Relaxed structures from a DFT study of Ir(EtCp)(chd) adsorbed on Ir(111) precovered with 1.2 (EtCp) per nm²

They can include metastable forms and reference structures, such as a clean host or a free molecule. Learned potentials proposed many of the starting structures, and made any amorphous part.

A slab (C27H35Ir151), relaxed in rev-vdW-DF2 with the first 100 atoms held:
213
Lattice="13.643 0 0 -6.8215 11.8152 0 0 0 35" pbc="T T F"
Ir 1.364 0.788 6
Ir 4.093 0.788 6
Ir 6.821 0.788 6
Ir 9.55 0.788 6
Ir 12.279 0.788 6
Ir 0 3.151 6
Ir 2.729 3.151 6
Ir 5.457 3.151 6
Ir 8.186 3.151 6
Ir 10.914 3.151 6
Ir -1.364 5.514 6
Ir 1.364 5.514 6
Ir 4.093 5.514 6
Ir 6.822 5.514 6
Ir 9.55 5.514 6
Ir -2.729 7.877 6
Ir 0 7.877 6
Ir 2.729 7.877 6
Ir 5.457 7.877 6
Ir 8.186 7.877 6
Ir -4.093 10.24 6
Ir -1.364 10.24 6
Ir 1.364 10.24 6
Ir 4.093 10.24 6
Ir 6.822 10.24 6
Ir 0 0 8.228
Ir 2.729 0 8.228
Ir 5.457 0 8.228
Ir 8.186 0 8.228
Ir 10.914 0 8.228
Ir -1.364 2.363 8.228
Ir 1.364 2.363 8.228
Ir 4.093 2.363 8.228
Ir 6.822 2.363 8.228
Ir 9.55 2.363 8.228
Ir -2.729 4.726 8.228
Ir 0 4.726 8.228
Ir 2.729 4.726 8.228
Ir 5.457 4.726 8.228
Ir 8.186 4.726 8.228
Ir -4.093 7.089 8.228
Ir -1.364 7.089 8.228
Ir 1.364 7.089 8.228
Ir 4.093 7.089 8.228
Ir 6.821 7.089 8.228
Ir -5.457 9.452 8.228
Ir -2.729 9.452 8.228
Ir 0 9.452 8.228
Ir 2.729 9.452 8.228
Ir 5.457 9.452 8.228
Ir 0 1.575 10.456
Ir 2.729 1.575 10.456
Ir 5.457 1.575 10.456
Ir 8.186 1.575 10.456
Ir 10.914 1.575 10.456
Ir -1.364 3.938 10.456
Ir 1.364 3.938 10.456
Ir 4.093 3.938 10.456
Ir 6.822 3.938 10.456
Ir 9.55 3.938 10.456
Ir -2.729 6.301 10.456
Ir 0 6.301 10.456
Ir 2.729 6.301 10.456
Ir 5.457 6.301 10.456
Ir 8.186 6.301 10.456
Ir -4.093 8.665 10.456
Ir -1.364 8.665 10.456
Ir 1.364 8.665 10.456
Ir 4.093 8.665 10.456
Ir 6.821 8.665 10.456
Ir -5.457 11.027 10.456
Ir -2.729 11.027 10.456
Ir 0 11.027 10.456
Ir 2.729 11.027 10.456
Ir 5.457 11.027 10.456
Ir 1.364 0.788 12.684
Ir 4.093 0.788 12.684
Ir 6.821 0.788 12.684
Ir 9.55 0.788 12.684
Ir 12.279 0.788 12.684
Ir 0 3.151 12.684
Ir 2.729 3.151 12.684
Ir 5.457 3.151 12.684
Ir 8.186 3.151 12.684
Ir 10.914 3.151 12.684
Ir -1.364 5.514 12.684
Ir 1.364 5.514 12.684
Ir 4.093 5.514 12.684
Ir 6.822 5.514 12.684
Ir 9.55 5.514 12.684
Ir -2.729 7.877 12.684
Ir 0 7.877 12.684
Ir 2.729 7.877 12.684
Ir 5.457 7.877 12.684
Ir 8.186 7.877 12.684
Ir -4.093 10.24 12.684
Ir -1.364 10.24 12.684
Ir 1.364 10.24 12.684
Ir 4.093 10.24 12.684
Ir 6.822 10.24 12.684
Ir 0.008 0.002 14.904
Ir 2.732 0.003 14.921
Ir 8.189 0.012 14.906
Ir 10.919 0.023 14.923
Ir 1.377 2.357 14.915
Ir 4.083 2.351 14.912
Ir 6.826 2.359 14.913
Ir 9.556 2.364 14.921
Ir 12.266 2.351 14.913
Ir -0.006 4.72 14.899
Ir 2.733 4.721 14.89
Ir 5.463 4.719 14.898
Ir 8.204 4.72 14.913
Ir 10.905 4.712 14.903
Ir -4.092 7.087 14.895
Ir -1.367 7.09 14.897
Ir 1.365 7.09 14.89
Ir 4.099 7.089 14.888
Ir 6.827 7.09 14.895
Ir -5.45 9.465 14.907
Ir -2.728 9.479 14.924
Ir -0.002 9.46 14.889
Ir 2.731 9.459 14.895
Ir 5.464 9.458 14.894
Ir -1.377 11.814 14.909
Ir -0.014 1.587 17.055
Ir 5.479 1.592 17.055
Ir -1.335 3.96 17.052
Ir 1.368 3.967 17.071
Ir 4.094 3.974 17.078
Ir 6.788 3.962 17.061
Ir -2.724 6.319 17.074
Ir 0.006 6.306 17.084
Ir 2.732 6.31 17.081
Ir 5.455 6.309 17.081
Ir 8.181 6.32 17.079
Ir -4.092 8.628 17.062
Ir -1.342 8.654 17.074
Ir 1.369 8.66 17.075
Ir 4.095 8.657 17.073
Ir 6.81 8.651 17.086
Ir 0.011 11.006 17.072
Ir 2.725 10.982 17.063
Ir 5.467 11.007 17.073
Ir 8.166 1.556 17.154
Ir -5.468 11 17.16
Ir 10.927 1.537 17.317
Ir 2.715 1.61 17.258
Ir 9.544 3.964 17.257
Ir -2.708 11.001 17.317
C 8.666 1.875 19.198
C -4.944 11.31 19.203
C 4.192 0.081 19.328
C 2.013 0.982 19.259
C 3.405 1.342 19.303
C 11 2.366 19.34
C 8.857 3.358 19.26
C 10.262 3.658 19.305
C 10.045 1.288 19.35
C -3.539 10.777 19.352
H 2.863 6.784 19.525
H -1.283 9.028 19.518
H 5.38 11.206 19.512
H 1.213 1.62 19.64
H 2.842 10.998 19.596
H 3.79 2.266 19.738
H 8.083 4.021 19.65
H 10.683 4.567 19.733
H -3.81 8.661 19.654
H 5.193 0.052 19.761
H 7.883 1.448 19.839
H 11.988 2.29 19.795
H -0.762 6.447 19.773
H -5.708 10.853 19.847
H 3.362 4.577 19.964
C 10.201 -0.001 20.124
H -0.344 3.913 20.064
C 0.154 6.062 20.23
C -3.311 9.516 20.155
C 0.384 4.654 20.4
C 4.801 11.375 20.443
C -1.859 9.174 20.455
C 2.628 6.535 20.591
C 1.175 6.876 20.849
C 2.884 5.044 20.852
H 0.952 7.947 20.918
H 12.161 0.311 21.043
H -1.781 8.245 21.035
H -1.358 9.974 21.024
H 4.797 10.426 20.999
H 9.643 0.146 21.072
H -3.861 9.658 21.109
C 1.573 4.347 21.161
H -2.928 6.237 21.153
H 3.288 7.173 21.199
H 1.668 3.308 21.499
H 3.576 4.903 21.698
H 9.122 6.638 21.842
C 10.085 6.148 22.051
H 9.887 5.078 22.216
Ir 0.247 5.591 22.308
H -2.694 7.856 23.067
C -2.864 6.784 23.255
H -1.977 3.942 23.553
C -1.557 6.15 23.634
C -1.286 4.751 23.776
C -0.36 6.85 24.016
H -0.248 7.932 24.024
H -3.536 6.735 24.132
C 0.056 4.591 24.258
C 0.633 5.897 24.443
H 0.543 3.644 24.474
H 1.614 6.12 24.849
